Relaxed point defects in ErSbO4 (P-1)

Each is one defect in a periodic cell, named by the atoms that it adds and removes. Nearby atoms may have rearranged, and its site needn't be the most stable one. Unless it was free, the lattice is the bulk crystal's, which may come from another functional.

Er in place of one O atom (Er17O63Sb16, charge +5), loosely relaxed in r2SCAN:
96
Lattice="-10.6042 -0.0016 -0.0187 -5.0809 -6.3064 7.4447 -4.9877 8.564 7.4435" pbc="T T T"
O -2.043 -0.265 1.178
O -7.343 -0.247 1.237
O -5.261 1.244 2.22
O -10.625 1.255 2.414
Er -3.751 -0.436 2.575
Er -9.135 -0.365 2.685
O -7.907 1.762 2.672
O -10.664 -1.927 2.842
O -5.352 -1.95 2.844
O -2.571 1.757 2.822
Er -6.343 1.566 4.002
O -13.216 -0.586 4.471
Er -11.892 1.579 4.61
O -10.19 3.122 4.572
O -5.017 3.187 4.555
Er -11.722 -2.21 4.7
Er -6.326 -2.213 4.741
O -7.832 -0.414 4.746
O -10.436 -0.092 4.933
Er -11.533 5.309 4.917
Er -6.129 5.394 4.876
O -12.999 -3.854 4.997
O -7.708 -3.79 5.018
O -5.195 -0.005 5.05
O -12.866 3.589 5.066
O -7.835 2.197 5.61
O -9.505 5.113 6.02
Sb -14.515 -4.188 6.127
O -4.493 -2.271 6.08
O -13.673 1.395 6.119
Sb -9.182 -4.268 6.151
O -9.944 -2.431 6.166
Sb -9.159 -0.715 6.209
Sb -14.202 -0.507 6.17
Sb -14.371 3.268 6.215
O -4.346 5.153 6.182
Sb -14.136 6.998 6.223
Sb -8.806 6.989 6.227
Sb -9.257 3.242 6.32
Er -6.504 0.791 6.619
O -10.894 -5.054 6.817
O -5.61 -4.944 6.883
O -12.523 -1.218 6.92
O -12.429 6.208 6.935
O -7.095 6.166 6.926
O -10.826 2.34 6.98
O -7.347 -1.196 7.074
O -5.447 2.598 7.123
O -13.59 -3.844 7.825
O -15.386 -0.182 7.79
O -8.264 -3.895 7.877
O -9.885 -0.198 7.916
O -13.456 3.516 7.947
O -9.752 7.182 7.927
O -15.062 7.267 7.928
O -8.187 3.487 7.971
Sb -11.888 -4.674 8.42
Sb -6.544 -4.705 8.591
O -10.923 4.58 8.617
Sb -11.503 6.494 8.65
Sb -6.163 6.508 8.647
O -16.34 -2.868 8.651
O -11.061 -2.854 8.694
Sb -11.656 -0.947 8.69
O -12.444 0.87 8.734
O -7.055 0.927 8.71
Sb -11.778 2.733 8.692
O -16.165 4.638 8.741
Sb -6.427 2.901 8.845
Sb -6.314 -1.042 8.854
O -7.643 6.111 9.836
Er -14.525 -3.016 9.938
Er -9.153 -2.959 9.898
O -13.124 -1.358 9.884
O -7.836 -1.281 9.938
O -10.3 2.397 9.908
O -15.602 2.384 9.998
Er -14.309 4.494 10.04
Er -9.108 4.49 9.991
O -12.92 6.185 9.95
O -15.733 -0.873 10.347
O -10.473 -0.821 10.286
Er -14.137 0.751 10.281
Er -8.87 0.776 10.251
O -12.849 2.882 10.359
O -7.595 2.906 10.398
O -15.282 4.245 11.947
O -18.127 0.56 11.992
O -12.794 0.551 12
O -10.031 4.304 11.95
Er -11.55 2.701 12.137
Er -16.852 2.672 12.165
O -15.364 1.003 12.437
O -10.084 1 12.396
O -13.286 2.538 13.609
O -18.655 2.562 13.601

Er in place of one O atom (Er17O63Sb16, charge -1), loosely relaxed in r2SCAN:
96
Lattice="-10.6042 -0.0016 -0.0187 -5.0809 -6.3064 7.4447 -4.9877 8.564 7.4435" pbc="T T T"
O -7.262 -0.327 1.338
O -1.992 -0.286 1.298
O -5.233 1.286 2.33
O -10.481 1.263 2.429
Er -3.855 -0.445 2.538
Er -9.04 -0.421 2.72
O -5.33 -2.1 2.838
O -2.402 1.766 2.836
O -10.68 -1.989 2.863
O -7.913 1.624 3.036
Er -9.303 3.19 3.027
O -13.025 -0.547 4.287
O -7.852 -0.565 4.58
O -5.137 -0.005 4.565
Er -11.848 1.51 4.646
O -5.052 3.183 4.605
Er -6.421 -2.179 4.712
Er -6.62 1.576 4.683
O -10.38 3.124 4.764
Er -11.528 -2.19 4.873
O -13.025 3.687 4.938
O -7.58 -3.935 5.021
O -12.914 -3.838 4.974
O -10.382 -0.072 5.046
O -7.795 3.631 4.968
Er -11.544 5.249 4.989
Er -6.244 5.242 4.951
Sb -14.319 -0.293 5.782
O -4.731 -2.36 5.917
O -13.614 1.537 5.979
O -9.601 -2.315 6.099
Sb -14.511 -4.365 6.158
Sb -9.068 -4.232 6.202
O -8.288 1.429 6.203
Sb -14.438 3.28 6.199
Sb -14.152 6.928 6.229
Sb -8.871 6.934 6.22
Sb -8.897 -0.46 6.265
Sb -9.143 3.208 6.34
O -9.697 5.102 6.29
O -4.436 5.13 6.284
O -5.733 -5.208 6.863
O -10.709 -5.041 6.864
O -7.117 6.191 6.925
O -12.136 -1.485 6.97
O -7.16 -1.175 6.96
O -10.832 2.401 7.02
O -5.522 2.46 6.975
O -12.478 6.096 6.987
Er -14.089 -2.082 7.702
O -8.121 -3.932 7.915
O -13.486 3.444 7.937
O -9.798 7.216 7.928
O -9.745 -0.087 7.993
O -8.137 3.506 7.986
O -15.051 7.2 7.96
O -15.246 -0.224 8.14
Sb -11.787 -4.612 8.535
Sb -6.422 -4.731 8.6
O -16.11 -2.86 8.689
O -10.646 -2.754 8.742
Sb -11.37 -0.967 8.689
O -12.397 0.769 8.699
Sb -11.78 2.665 8.696
Sb -6.423 2.711 8.713
O -16.218 4.546 8.726
O -10.966 4.511 8.728
Sb -11.507 6.429 8.677
Sb -6.186 6.461 8.679
Sb -6.31 -0.967 8.758
O -7.097 0.874 8.785
O -13.094 -1.532 9.613
O -7.746 6.063 9.717
O -7.857 -1.35 9.787
O -15.569 2.34 9.936
O -10.3 2.311 9.903
O -12.952 6.061 9.941
Er -14.365 4.417 9.998
Er -9.073 4.402 10.018
Er -9.06 -3.086 10.132
Er -14.21 0.633 10.162
Er -8.831 0.721 10.249
O -12.882 2.784 10.338
O -10.511 -0.737 10.427
O -7.519 2.848 10.372
O -15.785 -0.959 10.469
O -9.888 3.984 11.95
O -18.182 0.415 11.996
O -12.919 0.39 11.96
O -15.198 4.285 11.966
Er -11.555 2.594 12.146
Er -16.794 2.739 12.154
O -15.437 0.99 12.454
O -10.11 0.973 12.474
O -18.499 2.41 13.603
O -13.301 2.461 13.573

Er in place of one O atom (Er17O63Sb16, charge +2, atomic moments summing to 0.9 μB), loosely relaxed in r2SCAN:
96
Lattice="-10.6042 -0.0016 -0.0187 -5.0809 -6.3064 7.4447 -4.9877 8.564 7.4435" pbc="T T T"
O -7.353 -0.263 1.206
O -2.048 -0.276 1.185
O -5.243 1.214 2.183
O -10.6 1.208 2.4
Er -3.743 -0.462 2.611
O -7.906 1.746 2.626
Er -9.099 -0.363 2.767
O -2.555 1.739 2.828
O -10.701 -1.902 2.876
O -5.383 -1.918 2.887
Er -6.33 1.551 3.967
O -13.222 -0.618 4.506
O -10.231 3.097 4.526
O -7.669 -0.211 4.55
Er -11.91 1.595 4.639
O -4.832 3.048 4.559
Er -11.618 -2.163 4.825
Er -6.392 -2.084 4.822
O -10.501 -0.083 4.901
O -12.945 -3.829 5.04
O -7.648 -3.804 5.013
Er -6.269 5.142 4.985
Er -11.479 5.245 4.987
O -5.161 0.056 5.121
O -12.864 3.612 5.093
O -7.393 3.075 5.217
Sb -14.507 -4.196 6.101
O -4.49 -2.278 6.07
O -9.505 5.037 6.116
Sb -9.136 -4.162 6.166
O -9.741 -2.239 6.158
Sb -14.21 -0.499 6.212
O -13.605 1.382 6.181
Sb -14.357 3.228 6.239
O -4.399 5.097 6.199
Sb -14.167 6.948 6.203
Sb -9.211 -0.31 6.341
Sb -9.132 3.093 6.251
Sb -8.817 6.947 6.252
Er -6.626 0.872 6.58
O -10.868 -4.988 6.809
O -5.603 -4.96 6.886
O -10.996 2.452 6.938
O -12.548 -1.237 6.976
O -7.051 -1.24 6.994
O -12.453 6.172 6.969
O -7.086 6.177 6.956
O -5.411 2.552 7.191
O -13.597 -3.873 7.805
O -15.33 -0.124 7.838
O -8.228 -3.898 7.898
O -15.069 7.224 7.925
O -9.776 7.177 7.944
O -13.503 3.515 7.999
O -8.072 3.518 8.013
O -10.074 -0.205 8.116
Sb -11.892 -4.694 8.406
Sb -6.517 -4.725 8.605
O -16.311 -2.906 8.708
O -11.092 -2.883 8.712
O -7.052 0.918 8.716
Sb -11.806 2.697 8.689
O -10.984 4.577 8.739
Sb -11.52 6.484 8.686
Sb -6.163 6.491 8.681
Sb -6.277 -1.055 8.787
Sb -11.715 -0.984 8.783
O -12.514 0.846 8.82
O -16.153 4.624 8.81
Sb -6.427 2.875 8.902
O -7.872 -1.304 9.791
O -7.699 6.097 9.793
Er -9.154 -2.975 9.908
O -13.211 -1.374 9.909
O -10.305 2.348 9.884
Er -14.528 -3.061 9.971
Er -9.113 4.443 9.976
O -12.964 6.2 9.967
O -15.61 2.393 10.089
Er -14.294 4.489 10.067
Er -14.179 0.725 10.321
Er -8.945 0.67 10.287
O -10.543 -0.97 10.438
O -15.796 -0.872 10.365
O -12.854 2.864 10.391
O -7.599 2.868 10.468
O -9.994 4.238 11.943
O -18.138 0.464 12.003
O -12.819 0.471 12.03
O -15.271 4.334 11.986
Er -16.834 2.684 12.195
Er -11.549 2.661 12.161
O -10.106 0.966 12.401
O -15.388 0.971 12.475
O -18.657 2.529 13.576
O -13.342 2.543 13.577

Er in place of one O atom (Er17O63Sb16, charge +4, atomic moments summing to 0.8 μB), relaxed in r2SCAN:
96
Lattice="-10.6042 -0.0016 -0.0187 -5.0809 -6.3064 7.4447 -4.9877 8.564 7.4435" pbc="T T T"
O -7.357 -0.256 1.21
O -2.057 -0.27 1.165
O -5.253 1.222 2.185
O -10.628 1.232 2.409
Er -3.754 -0.454 2.582
O -7.911 1.747 2.642
Er -9.131 -0.373 2.711
O -10.699 -1.922 2.845
O -2.575 1.745 2.814
O -5.386 -1.936 2.86
Er -6.339 1.524 3.967
O -13.221 -0.608 4.478
O -7.763 -0.302 4.646
Er -11.9 1.564 4.591
O -10.175 3.078 4.567
O -4.938 3.111 4.56
Er -11.663 -2.188 4.764
Er -6.355 -2.156 4.791
O -10.466 -0.1 4.888
Er -11.541 5.311 4.907
Er -6.177 5.299 4.933
O -12.986 -3.833 5.007
O -7.678 -3.801 4.999
O -5.181 0.022 5.084
O -12.833 3.586 5.084
O -7.594 2.621 5.466
Sb -14.517 -4.186 6.114
Sb -9.16 -4.198 6.148
O -9.812 -2.309 6.136
O -4.499 -2.271 6.085
O -13.624 1.384 6.136
O -9.544 5.111 6.05
Sb -14.207 -0.503 6.183
Sb -14.353 3.24 6.211
O -4.353 5.12 6.187
Sb -14.155 6.981 6.212
Sb -8.824 6.997 6.229
Sb -9.159 -0.493 6.26
Sb -9.214 3.241 6.286
Er -6.578 0.86 6.588
O -10.886 -5.002 6.797
O -5.611 -4.954 6.878
O -12.534 -1.226 6.94
O -12.441 6.201 6.931
O -7.123 6.154 6.938
O -7.213 -1.224 7.019
O -10.779 2.328 6.99
O -5.401 2.566 7.174
O -13.598 -3.857 7.813
O -15.378 -0.141 7.788
O -8.248 -3.884 7.879
O -13.442 3.508 7.947
O -15.079 7.249 7.92
O -9.776 7.191 7.926
O -9.956 -0.264 8.048
O -8.193 3.424 7.977
Sb -11.894 -4.688 8.403
Sb -6.539 -4.715 8.587
O -10.937 4.573 8.644
O -16.322 -2.893 8.668
O -11.082 -2.876 8.696
Sb -11.679 -0.974 8.728
O -7.063 0.921 8.701
Sb -11.774 2.714 8.692
Sb -11.518 6.487 8.654
Sb -6.178 6.5 8.653
Sb -6.297 -1.056 8.798
O -12.458 0.859 8.759
O -16.181 4.628 8.753
Sb -6.427 2.881 8.865
O -7.691 6.101 9.793
Er -14.525 -3.042 9.943
Er -9.161 -2.963 9.891
O -13.163 -1.367 9.891
O -7.832 -1.301 9.881
O -10.31 2.375 9.924
O -12.96 6.183 9.924
O -15.609 2.392 10.04
Er -14.313 4.486 10.038
Er -9.12 4.473 9.996
Er -8.912 0.714 10.245
O -15.754 -0.877 10.333
Er -14.153 0.743 10.286
O -10.509 -0.901 10.369
O -12.857 2.874 10.361
O -7.6 2.902 10.412
O -10.025 4.29 11.949
O -18.151 0.536 11.981
O -12.813 0.517 12.01
O -15.283 4.307 11.959
Er -11.552 2.688 12.139
Er -16.848 2.695 12.169
O -15.383 1.007 12.438
O -10.118 0.961 12.411
O -18.666 2.552 13.576
O -13.318 2.557 13.586

Er in place of one Sb atom (Er17O64Sb15, charge -2), loosely relaxed in r2SCAN:
96
Lattice="-10.6042 -0.0016 -0.0187 -5.0809 -6.3064 7.4447 -4.9877 8.564 7.4435" pbc="T T T"
O -2.076 -0.28 1.241
O -7.416 -0.235 1.308
O -10.587 1.227 2.418
O -5.274 1.25 2.464
Er -3.871 -0.475 2.691
Er -9.143 -0.418 2.74
O -10.762 -1.952 2.876
O -2.526 1.745 2.88
O -7.814 1.785 2.892
O -5.444 -2.061 2.976
O -13.167 -0.653 4.507
O -7.846 -0.609 4.538
O -10.184 3.035 4.519
O -4.883 3.095 4.556
Er -11.838 1.561 4.66
Er -6.531 1.589 4.689
Er -11.599 -2.177 4.875
Er -6.284 -2.158 4.932
Er -11.484 5.296 4.883
Er -6.243 5.326 4.909
O -7.691 -3.735 4.972
O -10.403 -0.1 4.965
O -5.106 -0.091 4.992
O -12.948 -3.83 5.053
O -12.84 3.584 5.088
O -7.567 3.607 5.123
O -13.593 1.377 6.129
Sb -14.451 -4.24 6.184
Sb -9.145 -4.176 6.181
O -9.76 -2.292 6.175
O -4.426 -2.329 6.184
Sb -14.234 -0.484 6.193
Sb -8.94 -0.464 6.212
O -8.283 1.384 6.163
Sb -14.382 3.219 6.195
Sb -9.12 3.204 6.218
O -4.33 5.118 6.163
Sb -14.153 6.959 6.223
O -9.809 4.989 6.256
Er -8.858 6.962 6.326
O -5.575 -4.974 6.937
O -10.878 -4.934 6.931
O -12.499 -1.223 6.918
O -7.217 -1.219 6.939
O -10.814 2.384 6.945
O -6.908 6.12 6.909
O -12.428 6.232 6.942
O -5.494 2.474 6.952
O -13.547 -3.95 7.929
O -8.237 -3.891 7.939
O -15.182 -0.222 7.894
O -9.867 -0.213 7.928
O -13.466 3.48 7.929
O -15.071 7.251 7.943
O -8.163 3.455 7.961
O -9.946 7.371 8.133
Sb -11.814 -4.707 8.648
Sb -6.534 -4.716 8.639
Sb -11.742 2.719 8.645
Sb -6.19 6.448 8.644
O -16.32 -2.88 8.651
O -11.012 -2.857 8.693
Sb -11.587 -0.951 8.672
Sb -6.272 -0.97 8.667
O -12.396 0.863 8.721
Sb -6.424 2.739 8.674
O -10.973 4.569 8.75
Sb -11.545 6.49 8.714
O -7.055 0.864 8.751
O -16.195 4.553 8.755
O -7.767 6.071 9.717
O -13.113 -1.357 9.775
O -7.805 -1.343 9.781
O -13.1 6.123 9.775
O -10.256 2.342 9.857
O -15.555 2.363 9.877
Er -14.477 -3.015 9.956
Er -9.165 -3.004 9.981
Er -14.363 4.405 10.03
Er -9.102 4.402 10.012
Er -8.839 0.692 10.211
O -15.748 -0.941 10.286
O -10.442 -0.879 10.312
Er -14.139 0.685 10.293
O -12.814 2.899 10.318
O -7.517 2.868 10.356
O -12.693 0.592 11.865
O -18.164 0.491 11.981
O -9.952 4.2 12.012
O -15.295 4.276 11.987
Er -16.816 2.63 12.117
O -15.443 0.967 12.234
Er -11.61 2.64 12.154
O -10.058 1.044 12.414
O -18.595 2.518 13.593
O -13.306 2.674 13.553

Er in place of one Sb atom (Er17O64Sb15, charge -1, atomic moments summing to 0.9 μB), loosely relaxed in r2SCAN:
96
Lattice="-10.6042 -0.0016 -0.0187 -5.0809 -6.3064 7.4447 -4.9877 8.564 7.4435" pbc="T T T"
O -2.079 -0.28 1.226
O -7.417 -0.24 1.301
O -10.587 1.227 2.424
O -5.275 1.247 2.472
Er -3.857 -0.455 2.712
Er -9.142 -0.413 2.751
O -10.777 -1.945 2.88
O -2.531 1.727 2.882
O -7.818 1.775 2.892
O -5.453 -2.041 2.963
O -13.16 -0.658 4.512
O -7.839 -0.605 4.544
O -10.199 3.05 4.522
O -4.902 3.116 4.559
Er -11.837 1.548 4.659
Er -6.534 1.579 4.689
Er -11.585 -2.172 4.891
Er -6.277 -2.152 4.935
Er -11.485 5.247 4.891
Er -6.225 5.278 4.909
O -12.942 -3.834 5.046
O -7.673 -3.744 4.991
O -10.395 -0.104 4.969
O -5.096 -0.089 4.992
O -12.858 3.575 5.07
O -7.58 3.609 5.115
O -13.592 1.378 6.129
Sb -14.45 -4.231 6.188
Sb -9.139 -4.179 6.187
O -9.749 -2.294 6.187
O -4.421 -2.324 6.191
Sb -14.23 -0.483 6.199
Sb -8.932 -0.465 6.218
O -8.284 1.387 6.163
Sb -14.387 3.214 6.196
Sb -9.125 3.198 6.219
O -4.326 5.121 6.16
Sb -14.152 6.962 6.226
O -9.803 4.994 6.257
Er -8.835 6.947 6.387
O -10.868 -4.951 6.935
O -5.568 -4.975 6.936
O -12.493 -1.222 6.918
O -7.207 -1.219 6.938
O -10.822 2.39 6.942
O -5.501 2.474 6.949
O -6.887 6.134 6.891
O -12.425 6.229 6.939
O -13.537 -3.949 7.927
O -8.233 -3.902 7.942
O -15.173 -0.22 7.909
O -9.86 -0.207 7.936
O -13.472 3.478 7.929
O -15.068 7.249 7.944
O -8.17 3.461 7.958
O -9.946 7.353 8.144
Sb -6.528 -4.718 8.64
Sb -11.745 2.721 8.645
Sb -11.81 -4.709 8.651
O -16.32 -2.881 8.659
O -11.003 -2.861 8.696
Sb -11.579 -0.957 8.667
Sb -6.276 -0.972 8.668
O -12.393 0.861 8.717
O -7.058 0.865 8.746
Sb -6.434 2.74 8.668
O -10.98 4.572 8.749
Sb -11.567 6.484 8.722
Sb -6.185 6.457 8.651
O -16.206 4.558 8.751
O -7.791 6.081 9.678
O -13.109 -1.358 9.773
O -7.81 -1.34 9.784
O -13.118 6.123 9.784
O -10.263 2.346 9.865
O -15.568 2.364 9.88
Er -14.473 -3.02 9.958
Er -9.157 -3.012 9.985
Er -14.371 4.402 10.023
Er -9.107 4.404 10.004
Er -14.163 0.675 10.203
Er -8.836 0.695 10.197
O -15.756 -0.936 10.294
O -10.453 -0.865 10.318
O -12.818 2.896 10.319
O -7.523 2.872 10.355
O -12.742 0.588 11.857
O -18.131 0.509 11.986
O -9.95 4.22 12.01
O -15.287 4.283 11.99
Er -16.829 2.675 12.115
O -15.405 0.956 12.227
Er -11.6 2.681 12.15
O -10.063 1.032 12.398
O -13.313 2.656 13.539
O -18.602 2.521 13.582

Sb in place of one O atom (Er16O63Sb17, charge +1), loosely relaxed in r2SCAN:
96
Lattice="-10.6042 -0.0016 -0.0187 -5.0809 -6.3064 7.4447 -4.9877 8.564 7.4435" pbc="T T T"
O -7.283 -0.332 1.311
O -2.019 -0.286 1.31
O -10.473 1.344 2.351
O -5.258 1.286 2.384
Er -9.069 -0.401 2.697
Er -3.837 -0.418 2.661
O -10.688 -1.973 2.85
O -5.362 -2.034 2.887
O -2.465 1.742 2.852
O -7.879 1.653 2.989
Er -9.115 3.352 3.151
O -13.119 -0.565 4.508
O -7.864 -0.623 4.538
Er -11.869 1.55 4.643
O -4.997 3.134 4.585
Er -6.587 1.558 4.679
Er -11.593 -2.209 4.784
Er -6.335 -2.158 4.824
O -5.101 -0.01 4.815
O -10.386 3.142 4.759
Er -11.532 5.238 4.907
Er -6.251 5.261 4.876
O -12.936 -3.924 4.969
O -10.443 -0.097 4.998
O -12.976 3.609 5.012
O -7.753 3.611 5.008
O -7.588 -3.862 5.076
Sb -14.513 -4.565 6.002
O -9.738 -2.31 6.119
O -4.396 -2.138 6.079
Sb -14.297 -0.31 6.061
Sb -9.113 -4.213 6.191
Sb -8.948 -0.474 6.202
O -13.56 1.446 6.164
O -8.325 1.409 6.159
Sb -14.438 3.245 6.211
O -9.679 5.11 6.23
O -4.454 5.1 6.231
Sb -14.153 6.859 6.217
Sb -8.868 6.95 6.246
Sb -9.154 3.203 6.347
O -5.703 -5.222 6.846
O -10.726 -5.088 6.846
O -7.18 -1.16 6.892
O -12.443 6.1 6.949
O -7.13 6.181 6.938
O -12.659 -1.37 7.014
O -10.825 2.407 7.033
O -5.5 2.424 6.976
Sb -14.09 -2.741 7.832
O -8.201 -3.952 7.927
O -15.108 -0.274 7.895
O -9.836 -0.119 7.922
O -13.485 3.479 7.94
O -15.058 7.188 7.935
O -8.132 3.5 7.982
O -9.777 7.197 7.965
Sb -11.778 -4.694 8.535
O -16.306 -2.863 8.45
Sb -6.476 -4.73 8.597
O -10.808 -2.727 8.647
Sb -6.278 -0.973 8.655
Sb -11.447 -0.908 8.741
O -12.393 0.835 8.704
O -7.033 0.862 8.732
Sb -11.765 2.717 8.7
Sb -6.411 2.721 8.699
O -10.922 4.54 8.71
O -16.228 4.554 8.704
Sb -11.506 6.435 8.682
Sb -6.195 6.466 8.666
O -7.789 -1.352 9.756
O -7.694 6.091 9.829
O -12.935 -1.312 9.945
O -15.569 2.343 9.928
O -10.291 2.331 9.917
O -12.981 6.065 9.88
Er -9.111 -3.029 10.037
Er -14.37 4.441 9.97
Er -9.053 4.43 9.969
Er -14.136 0.687 10.209
Er -8.791 0.725 10.208
O -15.73 -0.932 10.302
O -12.876 2.832 10.34
O -10.374 -0.793 10.393
O -7.524 2.838 10.358
O -10.006 4.187 11.913
O -15.218 4.284 11.945
O -18.174 0.407 11.976
O -12.861 0.498 12.001
Er -16.736 2.683 12.104
Er -11.608 2.606 12.15
O -15.401 0.953 12.41
O -10.082 1.028 12.463
O -18.474 2.364 13.616
O -13.323 2.492 13.58

Sb in place of one O atom (Er16O63Sb17, charge +3), loosely relaxed in r2SCAN:
96
Lattice="-10.6042 -0.0016 -0.0187 -5.0809 -6.3064 7.4447 -4.9877 8.564 7.4435" pbc="T T T"
O -7.306 -0.311 1.27
O -2.053 -0.278 1.289
O -10.572 1.211 2.372
O -5.289 1.237 2.475
Er -9.103 -0.401 2.711
Er -3.79 -0.438 2.751
O -7.87 1.678 2.826
O -5.332 -2.053 2.881
O -10.667 -1.992 2.911
O -2.532 1.764 2.891
O -10.362 3.262 4.266
O -13.121 -0.566 4.541
Er -6.344 1.541 4.451
O -7.766 -0.474 4.564
O -4.792 3.107 4.557
O -7.385 3.642 4.583
Er -11.888 1.559 4.677
Er -11.666 -2.167 4.836
Er -6.279 -2.181 4.828
O -10.336 -0.052 4.932
O -5.064 -0.14 4.923
Er -11.529 5.277 4.881
O -12.951 -3.858 5.042
Er -6.136 5.346 4.966
O -7.654 -3.815 5.128
O -12.802 3.587 5.224
Sb -8.955 3.412 5.602
O -9.592 5.159 6.046
O -4.45 -2.341 6.129
Sb -8.928 -0.649 6.15
Sb -14.471 -4.237 6.162
Sb -9.176 -4.23 6.235
O -9.821 -2.359 6.153
Sb -14.254 -0.483 6.213
O -13.627 1.382 6.191
Sb -14.393 3.214 6.242
O -4.318 5.142 6.212
Sb -14.116 6.967 6.327
Sb -8.835 6.993 6.259
O -10.87 -5.008 6.945
O -5.594 -4.971 6.928
O -7.218 -1.316 6.934
O -12.548 -1.225 6.947
O -5.558 2.535 6.946
O -10.945 2.27 6.956
O -12.413 6.144 7.001
O -7.12 6.18 6.989
Sb -9.124 1.643 7.631
O -13.528 -3.953 7.874
O -9.995 -0.322 7.922
O -15.274 -0.186 7.863
O -8.28 -3.932 7.967
O -8.075 3.395 7.977
O -13.547 3.499 8.022
O -9.764 7.156 7.967
O -15.082 7.256 7.992
Sb -11.829 -4.738 8.618
Sb -11.85 2.736 8.645
Sb -6.54 -4.709 8.653
O -16.369 -2.853 8.662
O -11.078 -2.88 8.743
Sb -11.697 -0.987 8.729
Sb -6.319 -0.959 8.659
O -7.209 0.928 8.675
O -10.89 4.492 8.697
O -16.169 4.601 8.745
Sb -11.477 6.423 8.706
Sb -6.184 6.483 8.724
O -12.431 0.875 8.841
Sb -6.331 2.778 8.752
O -9.982 2.133 9.393
O -13.27 -1.319 9.748
Er -14.476 -3.076 9.757
O -7.846 -1.302 9.814
Er -9.171 -3.002 9.947
O -15.484 2.371 9.921
O -12.946 6.112 9.927
O -7.668 6.091 9.897
Er -9.002 4.434 10.013
Er -14.324 4.465 10.087
O -15.897 -0.698 10.286
Er -14.173 0.674 10.291
O -10.52 -0.851 10.368
O -7.462 2.852 10.409
O -12.61 2.963 10.416
Er -8.803 0.572 10.5
O -9.95 4.145 11.95
O -15.241 4.203 12.02
O -18.084 0.534 12.114
O -12.79 0.569 12.051
Er -16.84 2.681 12.213
O -15.362 1.042 12.443
O -10.024 1.046 12.446
Er -11.58 2.692 12.351
O -18.61 2.523 13.659
O -13.315 2.541 13.718

Sb in place of one O atom (Er16O63Sb17, charge +5), loosely relaxed in r2SCAN:
96
Lattice="-10.6042 -0.0016 -0.0187 -5.0809 -6.3064 7.4447 -4.9877 8.564 7.4435" pbc="T T T"
O -2.147 -0.305 1.203
O -7.353 -0.193 1.365
O -10.641 1.128 2.336
O -5.276 1.298 2.478
Er -9.158 -0.529 2.692
Er -3.836 -0.434 2.749
O -10.726 -2.039 2.846
O -2.515 1.705 2.849
O -5.421 -1.995 2.866
O -7.686 2.184 2.892
O -13.129 -0.617 4.534
O -7.786 -0.55 4.45
O -10.086 3.035 4.47
Er -11.86 1.48 4.645
O -4.833 3.218 4.607
Er -6.431 1.553 4.679
Er -11.583 -2.19 4.839
Er -11.589 5.291 4.798
Er -6.281 -2.17 4.86
O -5.072 -0.104 4.942
O -12.945 -3.821 5.046
O -10.374 -0.105 4.963
O -7.621 -3.844 5.073
O -12.763 3.514 5.09
O -7.475 3.752 5.128
Er -5.875 5.326 5.429
Sb -9.172 -4.226 6.147
Sb -8.853 -0.447 6.117
O -8.24 1.45 6.091
O -9.741 5.073 6.095
Sb -14.459 -4.185 6.173
O -9.718 -2.27 6.177
O -4.462 -2.303 6.211
Sb -14.257 -0.49 6.19
O -13.549 1.334 6.182
Sb -14.287 3.16 6.223
Sb -9.197 3.172 6.227
Sb -8.942 6.922 6.191
O -14.628 5.124 6.32
Sb -14.061 7.053 6.285
O -10.887 -4.953 6.906
O -5.573 -5.003 6.892
O -12.529 -1.298 6.91
O -7.174 -1.17 6.877
O -5.502 2.518 6.902
O -7.197 6.225 6.92
O -12.321 6.333 6.902
O -10.843 2.354 6.973
O -8.341 -4.038 7.911
O -13.556 -3.919 7.938
O -15.149 -0.217 7.941
O -8.216 3.523 7.887
O -9.807 7.216 7.914
O -15.141 7.262 7.921
O -9.679 -0.113 7.954
O -13.496 3.338 8.008
Sb -11.358 -0.899 8.365
Sb -6.622 -4.785 8.537
O -16.265 4.613 8.547
Sb -11.789 -4.655 8.628
O -5.938 -2.899 8.588
O -10.956 -2.78 8.637
Sb -6.328 -0.948 8.638
Sb -6.491 2.794 8.594
O -7.037 0.904 8.73
Sb -11.753 2.699 8.702
O -10.981 4.546 8.695
Sb -11.509 6.492 8.671
Sb -6.256 6.493 8.683
O -12.381 0.7 8.818
Er -14.797 -3.284 9.74
O -13.062 6.097 9.737
O -7.852 -1.256 9.845
O -7.745 6.099 9.824
O -15.679 2.502 9.894
Er -14.413 4.453 9.946
Er -9.09 -3.063 10.008
O -10.322 2.335 9.96
Er -9.121 4.468 9.974
Er -14.35 0.923 10.088
O -15.721 -0.973 10.237
Er -8.737 0.843 10.232
O -7.595 2.875 10.289
O -12.9 2.776 10.359
O -10.966 -1.059 10.456
Sb -12.864 -1.674 10.874
O -12.94 0.095 11.856
O -18.123 0.608 11.994
O -15.264 4.286 11.957
O -9.952 4.286 11.982
Er -16.875 2.739 12.108
Er -11.494 2.74 12.132
O -15.371 1.015 12.268
O -10.065 0.978 12.483
O -13.335 2.442 13.441
O -18.592 2.59 13.622
